Relaxed structures: In0.4375Al0.5625As0.125P0.875/In0.1875Al0.5Ga0.3125As0.375P0.625 on GaAs(001)

Each layer is strained to the substrate's lattice, and an alloy is one quasirandom cell.

Bulk In0.1875Al0.5Ga0.3125As0.375P0.625, strained in its (001) plane (8 Al, 6 As, 5 Ga, 3 In and 10 P atoms), relaxed in r2SCAN+rVV10:
32
Lattice="7.9917 0 0 0 7.9917 0 0 0 11.123" pbc="T T T"
Al 0.016 4.083 0.724
Ga 3.981 4.084 0.726
Al 4.014 7.912 0.69
Al 7.981 7.91 0.677
P 5.993 4.123 2.004
P 5.989 7.864 1.981
P 1.999 4.042 2.103
As 2.012 7.956 2.085
Al 2.019 2.034 3.421
In 5.974 1.996 3.372
Al 2.011 5.969 3.505
Al 5.971 5.999 3.455
P 7.983 6.072 4.749
P 3.992 5.98 4.842
As 0.083 1.913 4.871
As 3.92 2.016 4.955
Al 7.973 7.9 6.241
In 0.022 4.073 6.292
Ga 3.975 4.083 6.3
Ga 4.004 7.909 6.251
P 5.991 7.859 7.567
P 5.899 4.118 7.652
As 1.993 7.949 7.674
P 2.094 4.031 7.754
Ga 2.021 2.025 9.037
In 5.983 1.981 8.976
Al 2.014 5.962 9.115
Ga 5.971 5.997 9.064
P 3.996 5.997 10.427
P 7.987 5.98 10.401
As 0.078 2.014 10.516
As 3.928 2.003 10.54

A superlattice of the two layers (26 Al, 12 As, 6 Ga, 16 In and 36 P atoms), relaxed in r2SCAN:
96
Lattice="7.9917 0 0 0 7.9917 0 0 0 33.7244" pbc="T T T"
Al 4.06 4.072 0.64
Al 7.928 4.072 0.683
In 4.003 7.915 0.694
In 7.984 7.916 0.713
As 2.019 4.04 1.975
P 5.971 4.111 2.062
P 2.005 7.971 2.204
P 5.986 7.895 2.254
In 2.03 2.036 3.63
In 5.971 2.055 3.593
Al 5.97 5.955 3.586
In 2.033 5.971 3.693
P 7.862 5.88 4.991
P 7.986 2.104 5.106
P 4.138 5.986 5.109
P 4.012 2 5.206
Al 7.956 4.033 6.44
In 7.952 7.949 6.447
Al 4.035 4.022 6.456
Al 4.04 7.962 6.475
P 1.994 4.118 7.691
P 6.001 4.003 7.811
P 2.092 7.879 7.827
P 5.903 7.985 7.942
In 1.982 2.049 9.171
Al 6.018 2.036 9.161
Al 2.014 5.948 9.189
Al 5.979 5.954 9.194
P 4.002 5.886 10.524
P 7.985 5.909 10.484
As 4.118 2.1 10.645
P 7.874 2.087 10.596
Al 7.911 4.034 11.941
Al 4.069 4.077 12.032
In 4.031 7.915 12.048
In 7.946 7.96 11.996
As 1.972 3.996 13.279
P 6.018 4.134 13.404
P 1.978 0.017 13.475
P 6.006 7.884 13.611
In 6.003 2.067 14.913
In 1.974 5.984 14.933
Al 6.012 5.952 14.947
In 1.988 2.024 14.974
P 4.081 5.965 16.338
P 7.9 5.968 16.39
P 4.017 2.036 16.473
P 7.969 2.024 16.507
Al 4.049 7.956 17.655
Al 7.938 7.957 17.707
Ga 3.999 4.045 17.752
Al 7.987 4.034 17.773
P 5.969 7.878 19.02
As 2.024 7.972 19.04
P 2.004 4.026 19.104
P 5.987 4.111 19.057
Al 2.025 2.024 20.419
In 5.965 1.992 20.417
Al 2.014 5.979 20.473
Al 5.966 6.002 20.47
P 0.002 6.076 21.737
P 3.98 5.98 21.835
As 0.095 1.91 21.876
As 3.904 2.015 21.972
Ga 3.998 7.902 23.245
Al 7.978 7.897 23.235
In 0.029 4.078 23.286
Ga 3.966 4.089 23.3
P 5.99 7.856 24.549
P 5.896 4.116 24.645
As 1.993 7.944 24.664
P 2.094 4.031 24.757
Ga 2.025 2.015 26.024
In 5.975 1.971 25.965
Ga 5.966 6.003 26.048
Al 2.015 5.968 26.106
P 3.992 6.013 27.42
P 7.987 5.986 27.375
As 0.08 1.998 27.49
As 3.924 1.981 27.538
Al 0.018 4.078 28.79
Ga 3.978 4.083 28.807
Al 4 7.904 28.844
Al 7.99 7.902 28.786
P 6.001 4.116 30.053
P 6.011 7.852 30.098
P 1.991 4.04 30.163
As 1.982 7.946 30.252
In 6.004 2.006 31.439
Al 1.991 2.075 31.525
Al 6.003 5.959 31.531
Al 1.991 5.911 31.626
P 4.027 5.899 32.875
P 7.962 5.891 32.902
As 0.064 2.093 33.005
As 3.935 2.084 32.978
